Relaxed structures: amorphous Al40Mg33Hf27 oxide

A learned potential made each cell by melting and quenching, and DFT then relaxed it at 0 K.

A cell of the glass, with its volume free (Al16Hf11Mg13O59), relaxed in r2SCAN+rVV10:
99
Lattice="10.4585 0 0 0 10.4585 0 0 0 10.4585" pbc="T T T"
Mg 2.567 2.533 0.228
O 8.659 2.539 0.182
O 7.868 8.095 0.156
O 5.559 9.401 0.164
Al 3.082 6.617 0.378
Hf 9.894 7.803 0.56
Mg 2.111 9.91 0.608
O 9.051 5.919 0.711
O 5.018 6.471 0.837
O 6.378 1.203 0.974
O 3.332 0.834 1.227
Hf 7.045 6.344 1.166
Hf 0.723 5.156 1.327
Hf 7.199 9.695 1.346
Mg 4.661 8.305 1.584
O 9.234 9.545 1.68
O 1.752 3.5 1.77
Al 8.845 2.847 1.903
O 2.508 6.353 2.023
O 0.046 7.1 2.359
O 6.475 8.126 2.424
O 9.776 4.215 2.49
O 1.388 9.941 2.496
O 9.984 1.708 2.648
Al 6.274 1.729 2.662
O 7.317 3.095 2.727
Al 10.193 10.454 2.838
Mg 1.721 8.005 3.008
O 7.103 0.266 3.205
O 7.393 5.923 3.178
O 3.796 9.072 3.151
Hf 3.162 0.536 3.279
O 4.796 1.823 3.544
Hf 0.82 3.079 3.72
Mg 9.531 5.739 3.699
Mg 3.079 5.722 3.808
O 2.504 2.229 4.241
O 1.147 4.982 4.166
Al 6.557 7.217 4.165
Mg 7.113 4.256 4.331
O 9.993 10.045 4.531
O 4.842 7.178 4.583
O 2.288 7.408 4.732
O 7.607 8.538 4.79
Al 6.976 10.21 4.859
O 4.112 4.601 4.996
Al 3.673 8.546 5.028
Al 4.335 2.827 5.058
O 8.859 4.478 5.2
O 9.792 6.936 5.217
Al 9.332 8.598 5.212
O 2.913 10.18 5.246
O 10.387 2.315 5.424
O 6.151 3.03 5.499
O 6.727 6.122 5.798
Mg 1.184 6.191 5.784
O 5.514 10.35 5.759
O 7.877 0.655 6.117
Al 9.691 3.567 6.524
Hf 4.592 6.138 6.538
Hf 9.854 0.623 6.615
O 3.788 2.031 6.629
Hf 8.546 6.066 6.678
O 4.035 8.172 6.804
Al 3.018 0.406 6.886
O 9.486 8.999 6.859
O 0.063 5.067 7.113
O 2.639 5.814 7.121
Al 6.412 0.442 7.2
Al 6.535 3.384 7.152
O 1.312 0.209 7.452
O 8.026 4.242 7.604
O 5.067 4.252 7.719
O 9.843 2.387 7.833
O 6.451 1.929 8.159
Al 3.953 2.898 8.184
O 6.545 9.433 8.155
O 3.898 0.039 8.446
O 5.303 6.712 8.42
O 8.738 6.799 8.486
Mg 8.355 8.799 8.465
O 2.266 3.171 8.571
Hf 1.584 5.008 8.635
O 9.302 0.159 8.716
Hf 4.78 8.619 8.725
Al 0.537 10.399 9.026
Mg 8.673 4.982 9.471
Al 10.082 2.36 9.591
Mg 5.107 5.152 9.603
O 4.524 2.644 9.859
O 0.121 4.097 9.925
O 3.187 5.169 9.898
O 0.967 1.278 10.118
Mg 6.706 2.666 10.095
O 0.689 9.036 10.05
O 1.092 6.485 10.238
Mg 4.745 0.736 10.311
O 6.852 4.7 10.358
O 3.305 8.323 10.454

A cell of the glass, with its volume free (Al16Hf11Mg13O59), relaxed in r2SCAN+rVV10:
99
Lattice="10.4713 0 0 0 10.4713 0 0 0 10.4713" pbc="T T T"
O 8.086 9.542 0.041
O 3.478 6.715 0.392
O 10.286 7.862 0.42
Al 9.848 6.205 0.471
Al 5.173 7.235 0.488
O 2.764 0.44 0.659
O 0.968 5.449 0.732
O 3.775 3.221 0.942
Mg 6.312 9.874 1.103
Al 9.36 9.112 1.164
Al 8.083 1.934 1.431
O 1.336 2.717 1.412
O 5.663 5.677 1.355
O 0.149 10.376 1.393
Mg 2.108 6.666 1.826
Mg 0.018 4.113 1.902
O 9.041 5.549 1.945
O 6.783 2.912 2.134
O 5.461 8.022 2.097
Al 3.211 0.279 2.315
O 7.543 0.503 2.337
Mg 7.195 4.792 2.253
O 9.451 2.516 2.362
O 4.929 0.187 2.452
O 8.739 8.5 2.638
Hf 2.971 3.479 2.709
O 3.311 5.507 2.946
Hf 0.429 1.304 2.986
Al 4.969 6.325 2.97
O 2.973 9.196 3.114
O 2.44 1.493 3.305
Mg 9.487 6.82 3.371
O 0.963 7.141 3.403
Al 4.845 9.003 3.472
Hf 6.104 1.556 3.565
O 1.09 4.117 3.61
O 6.253 5.501 3.848
O 4.628 3.148 3.934
Al 1.634 8.619 4.137
Al 7.974 9.056 4.077
O 0.517 9.999 4.182
O 4.484 7.48 4.305
O 6.322 9.537 4.305
Mg 1.874 5.769 4.672
O 8.847 4.626 4.765
Al 10.382 3.784 4.947
O 8.312 7.443 4.875
O 10.427 2.001 4.971
O 4.772 0.758 5.221
O 7.244 1.861 5.171
Hf 7.341 5.761 5.464
O 8.545 9.968 5.462
Al 4.587 3.868 5.58
O 2.251 7.764 5.586
O 3.554 5.307 5.773
Al 4.053 6.999 5.945
Mg 6.544 0.046 6.079
Hf 10.302 0.221 6.101
O 0.757 4.742 6.14
O 6.219 4.136 6.401
O 3.467 2.904 6.535
O 5.852 6.987 6.468
O 1.844 0.006 6.61
Hf 3.585 0.922 6.748
Al 7.345 2.741 6.67
Mg 8.58 8.164 6.752
O 10.327 8.851 7.043
Mg 2.318 4.346 7.297
O 8.311 6.215 7.298
Hf 1.692 8.291 7.588
O 9.252 1.013 7.74
O 6.448 1.576 7.703
O 3.649 7.425 7.67
O 7.203 9.268 7.708
O 4.58 9.905 7.697
O 8.537 3.522 7.753
Mg 10.116 5.171 7.801
O 1.033 6.542 8.219
Hf 5.504 8.13 8.15
O 0.655 3.584 8.719
Hf 7.322 5.093 8.716
O 3.727 1.649 8.889
Al 9.848 2.338 8.855
Hf 7.722 0.315 9.034
Al 5.437 2.121 9.127
O 3.068 4.404 9.147
O 2.034 9.245 9.322
O 5.976 3.739 9.41
O 6.027 6.527 9.396
O 0.775 1.278 9.498
Mg 3.881 10.18 9.627
O 8.936 5.348 9.734
Mg 2.138 6.02 9.68
Hf 2.212 2.732 10.011
O 6.071 0.851 10.149
O 5.213 8.816 10.114
O 8.611 1.934 10.163
Mg 4.59 4.721 10.443
Al 1.23 10.348 10.421

A cell of the glass, with its volume free (Al16Hf11Mg14O60), relaxed in r2SCAN+rVV10:
101
Lattice="10.3748 0 0 0 10.3748 0 0 0 10.3748" pbc="T T T"
O 7.294 8.299 0.002
Mg 3.058 3.004 0.223
Hf 5.948 3.816 0.379
O 9.688 6.081 0.36
Hf 0.093 2.2 0.592
O 9.744 9.118 0.584
Mg 5.89 7.237 0.917
Mg 5.432 0.611 1.021
O 4.173 9.373 0.982
O 4.171 4.368 1.145
O 6.891 5.422 1.221
Mg 8.74 7.551 1.295
O 1.967 6.337 1.456
O 7.461 0.126 1.61
O 8.891 2.993 1.694
O 1.728 2.689 1.852
Mg 8.752 4.902 1.968
Al 3.497 5.689 2.041
O 6.185 2.537 2.064
Al 0.183 9.517 2.131
O 4.637 6.984 2.396
O 10.093 0.827 2.458
O 7.204 7.783 2.552
O 1.883 9.649 2.588
Hf 8.066 1.717 3.002
O 0.109 4.97 2.972
O 9.976 8.063 3.006
Hf 3.651 8.741 3.028
Al 7.003 9.415 2.969
Al 1.432 3.883 3.06
O 5.376 10.072 3.119
Mg 1.122 6.671 3.258
Mg 1.685 1.14 3.375
Al 5.189 3.01 3.521
O 2.81 4.813 3.473
Mg 6.417 6.196 3.454
O 5.241 4.693 3.873
O 8.162 5.358 3.92
O 3.784 1.944 4.106
O 2.794 7.237 4.17
O 7.922 10.207 4.227
O 6.296 1.964 4.46
O 0.976 3.042 4.516
O 8.835 2.728 4.593
Al 5.038 0.583 4.7
Al 9.472 7.882 4.718
Hf 9.674 4.669 4.935
O 3.799 9.633 4.897
Hf 3.85 5.632 5.143
O 0.134 6.55 5.176
O 5.387 7.024 5.249
O 1.484 0.77 5.303
O 7.935 7.685 5.53
O 9.918 9.276 5.683
Mg 10.18 1.784 5.809
Mg 7.323 2.87 5.848
Hf 2.602 2.713 5.876
O 4.272 3.808 6.16
O 2.001 4.806 6.199
Al 1.157 9.706 6.239
O 5.823 10.294 6.186
Hf 7.797 9.659 6.312
O 6.674 4.83 6.38
Al 6.783 6.615 6.432
O 2.21 8.391 6.574
Hf 4.269 8.59 6.628
Mg 1.418 6.657 6.714
O 8.517 1.214 6.77
O 9.365 4.291 6.984
O 1.05 2.504 7.25
O 3.833 6.505 7.208
O 3.378 1.565 7.398
Al 5.524 3.96 7.363
O 6.265 8.185 7.363
O 6.265 2.39 7.522
O 0.894 10.26 7.885
Mg 1.126 4.273 8.016
Al 1.85 1.26 8.244
O 7.67 6.375 8.167
O 8.634 9.132 8.277
Mg 4.995 0.964 8.389
O 0.383 6.206 8.401
O 4.062 9.501 8.452
Hf 7.965 1.875 8.596
Al 7.361 7.989 8.69
O 5.101 4.576 8.923
Hf 9.034 5.13 8.894
Al 3.881 5.836 8.867
Mg 0.197 8.961 9.092
O 6.801 0.471 9.399
O 2.4 5.022 9.433
O 7.627 3.648 9.489
O 10.305 3.625 9.599
O 1.825 8.027 9.766
O 9.239 0.997 9.92
O 1.794 1.631 9.924
O 4.479 7.094 9.903
Al 3.519 8.605 9.896
O 4.782 2.066 10.194
Al 1.225 6.341 10.168
Al 8.149 9.968 10.366

A cell of the glass, with its volume free (Al16Hf11Mg13O59), relaxed in r2SCAN+rVV10:
99
Lattice="10.4041 0 0 0 10.4041 0 0 0 10.4041" pbc="T T T"
O 7.358 3.964 0.093
Al 4.908 6.768 0.243
Al 0.106 1.087 0.355
Al 6.134 9.569 0.481
O 8.62 6.228 0.676
Al 8.403 2.799 0.769
O 6.312 7.761 0.815
O 1.628 1.718 0.966
O 4.245 2.497 0.987
O 9.681 8.431 1.185
Mg 5.765 3.7 1.254
O 1.794 9.19 1.384
O 4.631 9.835 1.426
O 9.839 3.504 1.542
Al 8.059 7.718 1.469
O 3.784 6.664 1.563
Mg 1.874 7.117 1.625
Hf 1.376 3.67 1.791
O 9.749 0.583 1.909
O 7.315 2.049 1.872
O 7.302 9.599 1.918
Hf 3.538 1.088 2.114
Al 0.256 9.474 2.178
Mg 9.275 5.335 2.302
Al 8.037 0.675 2.606
O 0.885 5.519 2.683
Mg 5.644 8.81 2.898
O 5.493 4.828 2.992
O 2.544 2.777 3.168
Al 4.146 6.237 3.205
O 8.165 7.01 3.169
O 4.901 1.693 3.519
O 2.523 7.372 3.554
O 8.53 4.389 3.849
O 0.159 9.235 3.915
O 2.858 0.099 4.005
O 5.402 7.176 3.965
Hf 4.457 3.479 4.293
O 3.229 5.137 4.276
Al 1.601 5.861 4.328
O 8.005 0.56 4.359
Hf 7.034 5.658 4.498
Mg 9.406 7.715 4.602
O 0.007 2.051 4.657
O 5.621 9.522 4.689
Mg 1.917 1.775 4.781
Hf 2.146 8.803 4.909
Al 9.645 3.63 4.972
Mg 4.49 0.67 5.207
O 6.166 3.895 5.422
O 0.616 4.686 5.359
O 0.852 7.16 5.422
Hf 9.73 0.313 5.496
O 3.369 2.676 5.742
Al 5.293 8.01 5.726
Al 7.001 10.041 5.696
O 8.787 6.247 5.843
O 8.543 8.983 5.837
O 6.358 6.634 6.134
O 3.562 8.047 6.098
O 1.219 10.299 6.123
O 6.23 1.172 6.294
Al 7.104 2.744 6.426
O 8.749 3.326 6.436
Al 0.109 6.01 6.633
O 3.76 0.342 7.006
O 6.325 8.946 7.013
O 9.035 0.87 7.231
Mg 2.749 3.865 7.24
O 4.112 5.41 7.421
Hf 7.843 7.509 7.382
O 1.508 5.452 7.722
Mg 3.133 7.118 7.888
O 9.868 7.077 7.935
Hf 1.971 0.258 8.023
Mg 9.774 2.677 8.103
O 6.57 2.839 8.086
Hf 5.102 1.212 8.24
O 1.388 2.236 8.165
Hf 5.515 4.596 8.443
O 4.123 2.97 8.501
O 7.21 5.892 8.516
O 1.842 8.65 8.519
Mg 8.284 0.235 8.914
O 9.752 4.47 9.083
O 8.391 8.706 9.08
Al 0.921 5.221 9.371
O 4.222 7.785 9.446
O 3.407 0.553 9.495
Hf 10.398 8.261 9.52
O 0.336 10.312 9.507
O 6.362 0.257 9.555
Al 8.291 5.219 9.725
O 9.128 1.81 9.915
Mg 2.868 2.508 9.895
O 5.094 5.09 10.286
O 1.019 6.696 10.304
Mg 3.141 9.151 10.3
O 1.95 4.209 10.401

A cell of the glass, with its volume free (Al16Hf10Mg13O57), relaxed in r2SCAN+rVV10:
96
Lattice="10.3241 0 0 0 10.3241 0 0 0 10.3241" pbc="T T T"
O 8.915 2.022 0.129
O 0.039 7.26 0.546
Hf 3.062 4.173 0.593
Mg 5.426 2.058 0.83
O 7.772 6.963 0.845
O 9.629 4.545 0.952
O 2.651 9.206 1.071
Al 6.298 7.83 1.216
O 2.416 5.924 1.308
O 10.199 0.201 1.421
Hf 8.052 0.412 1.37
Al 9.304 6.227 1.455
Hf 1.774 0.712 1.612
O 1.733 2.89 1.579
Mg 7.996 3.531 1.579
O 3.935 1.215 1.858
O 6.621 9.382 1.961
O 6.948 1.925 2.066
O 4.406 3.868 2.146
O 5.104 6.958 2.231
Hf 2.928 7.578 2.408
Mg 0.581 4.069 2.689
O 7.155 4.882 2.852
Mg 5.25 0.04 2.964
O 10.099 5.857 3.147
O 9.314 3.176 3.31
Hf 5.351 5.299 3.321
O 1.34 8.336 3.338
Hf 3.539 2.516 3.47
O 8.288 0.335 3.591
O 3.938 9.022 3.615
O 2.035 1.084 3.703
O 8.733 7.9 3.829
Al 0.026 7.393 4.04
Mg 8.585 4.868 4.128
O 3.389 6.489 4.086
Al 8.787 1.849 4.25
O 2.008 3.716 4.17
O 5.049 1.475 4.27
Al 7.922 9.23 4.511
Mg 2.264 9.659 4.532
Al 4.638 7.881 4.806
O 4.766 3.934 4.915
O 6.262 8.76 5.014
Mg 2.022 5.42 5.105
O 5.634 6.357 5.126
O 7.725 2.629 5.473
O 9.906 1.441 5.569
Mg 1.262 2.447 5.604
O 0.784 6.911 5.581
O 8.234 5.764 5.798
Hf 5.765 2.311 5.956
O 1.275 9.577 6.141
O 8.545 9.2 6.218
O 3.71 8.44 6.3
O 0.53 4.183 6.399
Al 4.827 5.203 6.377
Hf 7.113 7.39 6.564
O 4.612 1.009 6.793
O 3.085 5.36 6.81
Al 8.831 2.082 6.927
Al 10.043 9.95 6.864
Hf 1.671 7.838 7.21
O 5.44 3.783 7.34
Hf 9.378 5.301 7.344
Al 4.553 9.697 7.252
O 2.322 2.575 7.369
O 5.692 6.338 7.506
O 7.265 1.44 7.702
Al 1.86 4.327 7.651
O 6.121 9.058 7.787
O 9.792 0.993 7.949
O 8.724 3.516 8.091
O 0.785 6.109 8.075
O 8.35 6.879 8.088
O 0.252 8.817 8.288
Al 2.919 1.57 8.698
O 3.544 10.181 8.688
Al 7.056 10.218 8.718
Mg 4.698 6.846 8.99
O 2.834 7.602 8.992
Al 5.258 3.877 9.056
Al 7.675 2.409 9.265
O 1.653 4.234 9.443
Mg 10.228 0.135 9.617
Mg 9.033 7.832 9.612
O 4.069 2.631 9.656
O 4.378 5.175 9.769
O 8.356 9.621 9.776
O 1.6 1.242 9.898
Mg 1.411 6.405 9.919
Al 3.532 8.959 9.929
O 6.536 0.942 10.019
O 6.628 3.57 10.063
Mg 0.24 3.07 10.276
O 5.102 8.241 10.265

A cell of the glass, with its volume free (Al16Hf11Mg13O59), relaxed in r2SCAN+rVV10:
99
Lattice="10.5378 0 0 0 10.5378 0 0 0 10.5378" pbc="T T T"
Al 7.92 2.858 0.106
O 6.772 7.053 0.084
O 6.751 4.096 0.161
Al 5.839 5.535 0.164
O 9.687 6.162 0.518
O 6.46 10.046 0.616
O 9.628 3.176 0.679
O 0.257 8.662 0.794
O 9.164 0.281 0.949
O 3.443 0.051 0.962
O 2.285 7.024 1.131
O 4.672 8.426 1.339
Al 2.836 8.81 1.279
Al 3.283 1.863 1.426
Al 0.336 7.014 1.465
Al 9.73 4.726 1.602
Al 5.069 10.481 1.65
O 5.027 1.849 1.813
O 7.648 2.2 1.762
O 2.687 3.516 1.846
O 5 5.507 1.756
O 0.581 1.301 2.128
Mg 7.439 0.294 2.199
Al 9.399 1.954 2.186
Mg 6.23 3.535 2.187
O 0.726 5.444 2.285
Hf 10.431 9.891 2.376
O 8.217 5.124 2.455
Hf 2.789 5.442 2.5
Al 5.21 7.143 2.512
O 1.892 9.353 2.714
O 9.788 7.68 2.997
O 2.908 1.327 3.2
O 6.713 7.634 3.235
O 9.965 3.293 3.257
Al 8.222 6.702 3.286
O 5.786 10.36 3.284
O 8.864 0.592 3.465
Hf 1.454 2.817 3.469
O 3.798 6.945 3.531
Mg 4.836 1.526 3.975
O 6.487 3.37 4.149
Mg 8.368 4.002 4.213
O 2.201 4.591 4.215
O 0.072 9.793 4.549
Hf 2.175 10.322 4.574
Mg 6.26 8.99 4.717
O 8.126 5.924 4.845
Mg 0.305 7.85 4.859
O 1.125 1.639 5.048
Al 9.107 0.008 5.147
O 4.099 2.873 5.243
O 2.125 8.475 5.323
O 3.941 0.199 5.451
Mg 3.614 7.279 5.495
O 7.95 9.329 5.604
Al 5.688 3.702 5.698
O 4.763 5.414 5.741
Mg 3.078 4.398 5.98
O 9.064 3.594 6.234
O 10.182 6.72 6.26
O 5.193 8.235 6.347
O 9.292 0.995 6.586
O 6.083 1.991 6.601
Hf 8.407 5.511 6.74
Hf 0.244 2.399 6.773
Hf 4.111 1.624 6.924
O 1.352 4.216 6.873
O 6.628 4.505 7.093
O 2.12 1.704 7.425
Mg 7.826 2.228 7.361
O 3.098 6.515 7.4
Mg 7.97 8.738 7.459
Hf 5.323 6.114 7.562
O 3.918 3.536 7.755
Hf 0.69 5.935 7.755
O 7.26 6.906 7.763
Al 5.036 9.25 7.804
O 4.014 0.048 8.354
O 9.469 5.477 8.474
O 6.582 9.534 8.638
O 0.258 2.79 8.727
O 1.027 7.632 8.75
Hf 2.248 3.338 8.84
O 4.744 7.951 8.977
O 9.105 8.83 9.114
O 8.161 1.767 9.306
Hf 2.926 6.974 9.426
O 0.903 0.089 9.456
O 1.842 5.204 9.458
O 4.625 5.572 9.462
Al 2.705 0.157 9.645
Al 0.283 8.996 9.575
Mg 8.546 6.843 9.658
Mg 7.954 10.402 9.833
O 2.649 8.91 10.045
Mg 10.31 1.55 10.094
O 2.766 1.947 10.206
Al 5.906 8.553 10.255
